Relaxed structures: HfAt4

One point defect at a time was put into HfAt4: Hf vacancy; At vacancy (2-fold site); At vacancy (1-fold site). The perfect cell has 30 atoms. Its lattice was held, and the atoms relaxed.

A neutral Hf vacancy in HfAt4 (P-1), 30-atom cell, relaxed in r2SCAN+D3(BJ):
29
Lattice="-6.9956 4.2846 -7.2798 7.0458 4.2846 -7.3066 0.025 -8.5692 -7.2932" pbc="T T T"
Hf 0.105 1.27 -19.997
At 1.773 -1.029 -18.714
At -1.593 0.964 -17.585
Hf 0.029 -1.359 -16.377
At 1.854 -3.233 -15.304
At 1.76 0.928 -15.199
At -5.278 -3.165 -15.138
At -1.578 -0.956 -13.942
At 5.289 -1.176 -13.761
At -1.553 3.234 -13.767
Hf 0.185 1.322 -12.746
At -0.218 -4.525 -12.495
At 2.089 3.048 -11.659
At -5.094 -1.197 -11.579
At 1.853 -1.074 -11.561
At -1.48 0.916 -10.368
At -1.796 5.381 -10.158
At -1.432 -3.288 -9.988
At 5.665 0.976 -10.033
Hf 0.509 -1.018 -8.966
At -5.056 1.201 -7.951
At 2.091 -3.073 -7.929
At 1.743 1.149 -7.738
At -1.767 -1.498 -7.213
At -2.609 2.55 -6.746
At 5.559 3.229 -6.639
At 1.84 -0.883 -4.161
At -1.798 0.921 -2.989
Hf 0.02 -0.971 -2.019

A neutral Hf vacancy in HfAt4 (P-1), 30-atom cell, relaxed in rVV10:
29
Lattice="-6.9122 4.2586 -7.3158 6.9465 4.258 -7.3285 0.0177 -8.519 -7.3235" pbc="T T T"
Hf 0.079 1.283 -20.092
At 1.784 -1.063 -18.811
At -1.67 0.972 -17.654
Hf -0.018 -1.353 -16.472
At 1.872 -3.288 -15.359
At 1.763 0.932 -15.272
At -5.181 -3.12 -15.229
At -1.62 -1.01 -13.991
At -1.58 3.245 -13.88
At 5.175 -1.107 -13.841
Hf 0.159 1.317 -12.782
At -0.046 -4.4 -12.631
At 2.059 3.078 -11.657
At -5.026 -1.154 -11.571
At 1.858 -1.088 -11.574
At -1.546 0.91 -10.393
At -1.808 5.279 -10.249
At 5.46 0.957 -10.131
At -1.462 -3.332 -10.036
Hf 0.447 -1.064 -8.935
At -5.008 1.168 -7.961
At 2.057 -3.156 -7.908
At 1.786 1.136 -7.773
At -1.746 -1.404 -7.055
At -2.467 2.59 -6.806
At 5.404 3.199 -6.659
At 1.831 -0.932 -4.232
At -1.786 1.007 -3.018
Hf -0.001 -0.99 -2.054

A neutral At vacancy (2-fold site) in HfAt4 (P-1), 30-atom cell, spin-polarized, relaxed in r2SCAN+D3(BJ):
29
Lattice="-6.9956 4.2846 -7.2798 7.0458 4.2846 -7.3066 0.025 -8.5692 -7.2932" pbc="T T T"
Hf 0.105 1.372 -20.098
At 1.738 -0.946 -18.795
At -1.489 1.014 -17.56
Hf -0.138 -1.492 -16.615
At 1.864 -2.975 -15.369
At -5.268 -3.278 -15.177
At -1.518 -1.02 -14.069
At 5.304 -1.063 -13.876
At -1.563 2.944 -13.89
Hf -0.107 1.133 -12.268
At 1.829 -5.427 -11.657
At -5.171 -1.072 -11.687
At 1.783 -1.086 -11.672
At 1.875 3.009 -11.686
At -1.838 5.223 -10.387
At -1.819 -3.05 -10.259
At 5.275 1.09 -10.181
At -1.865 1.13 -10.064
Hf 0.016 -1.142 -9.32
At 1.788 -3.037 -8.1
At -5.255 1.111 -7.892
At 1.706 1.078 -7.905
At -1.547 -1.02 -6.67
At 5.361 3.354 -6.711
At -1.782 3.202 -6.503
Hf 0.005 1.297 -5.499
At 1.701 -1.023 -4.218
At -1.646 0.98 -3.047
Hf 0.012 -1.331 -1.818

A neutral At vacancy (2-fold site) in HfAt4 (P-1), 30-atom cell, spin-polarized, relaxed in rVV10:
29
Lattice="-6.9122 4.2586 -7.3158 6.9465 4.258 -7.3285 0.0177 -8.519 -7.3235" pbc="T T T"
Hf 0.082 1.387 -20.178
At 1.747 -0.967 -18.873
At -1.537 1.035 -17.617
Hf -0.15 -1.496 -16.66
At 1.846 -3.026 -15.375
At -5.169 -3.23 -15.267
At -1.594 -1.032 -14.095
At 5.192 -1.002 -13.972
At -1.579 3.007 -14.016
Hf -0.12 1.18 -12.375
At 1.826 -5.339 -11.664
At 1.785 -1.089 -11.733
At -5.08 -1.015 -11.701
At 1.881 3.068 -11.723
At -1.855 5.159 -10.456
At -1.839 -3.114 -10.296
At 5.161 1.034 -10.263
At -1.86 1.124 -10.109
Hf 0.02 -1.195 -9.337
At 1.809 -3.091 -8.083
At -5.162 1.042 -7.901
At 1.737 1.083 -7.947
At -1.584 -1.042 -6.68
At 5.237 3.299 -6.712
At -1.799 3.24 -6.575
Hf 0 1.321 -5.519
At 1.716 -1.051 -4.264
At -1.679 1.007 -3.041
Hf 0.012 -1.349 -1.826

A neutral At vacancy (1-fold site) in HfAt4 (P-1), 30-atom cell, spin-polarized, relaxed in r2SCAN+D3(BJ):
29
Lattice="-6.9956 4.2846 -7.2798 7.0458 4.2846 -7.3066 0.025 -8.5692 -7.2932" pbc="T T T"
Hf 0.081 1.354 -20.026
At 1.727 -0.97 -18.806
At -1.631 1.004 -17.639
Hf 0.031 -1.313 -16.385
At 1.827 -3.171 -15.312
At 1.695 0.992 -15.178
At -5.275 -3.258 -15.134
At -1.635 -0.993 -13.965
At 5.268 -1.151 -13.906
At -1.708 3.161 -13.852
Hf 0.071 1.312 -12.707
At -5.198 -1.09 -11.608
At 1.82 3.215 -11.623
At 1.683 -0.979 -11.483
At -1.654 -3.108 -10.261
At -1.634 1.06 -10.29
At 5.314 1.129 -10.261
At -1.806 5.448 -10.22
Hf 0.028 -1.191 -8.935
At -5.165 1.197 -8.042
At 1.782 -3.113 -7.9
At 1.84 1.054 -7.876
At -2.034 -1.291 -6.775
At 5.376 3.306 -6.719
At -1.504 3.111 -6.521
Hf -0.244 0.706 -5.89
At 1.741 -0.845 -4.266
At -1.519 1.033 -3.165
Hf -0.017 -1.265 -1.822

A neutral At vacancy (1-fold site) in HfAt4 (P-1), 30-atom cell, spin-polarized, relaxed in rVV10:
29
Lattice="-6.9122 4.2586 -7.3158 6.9465 4.258 -7.3285 0.0177 -8.519 -7.3235" pbc="T T T"
Hf 0.065 1.366 -20.1
At 1.744 -0.993 -18.893
At -1.698 1.02 -17.702
Hf 0.012 -1.331 -16.45
At 1.82 -3.207 -15.339
At 1.697 1.015 -15.265
At -5.154 -3.229 -15.204
At 5.152 -1.106 -14.007
At -1.675 -1.021 -14.006
At -1.732 3.183 -13.953
Hf 0.057 1.324 -12.761
At -5.112 -1.022 -11.621
At 1.708 -1.011 -11.562
At 1.818 3.241 -11.636
At -1.686 -3.14 -10.33
At -1.67 1.076 -10.321
At 5.193 1.085 -10.335
At -1.837 5.373 -10.313
Hf 0.04 -1.212 -8.991
At -5.085 1.137 -8.029
At 1.806 -3.158 -7.93
At 1.851 1.081 -7.921
At -2.023 -1.304 -6.773
At 5.242 3.256 -6.712
At -1.549 3.162 -6.559
Hf -0.243 0.751 -5.89
At 1.76 -0.872 -4.286
At -1.525 1.093 -3.139
Hf -0.028 -1.279 -1.817
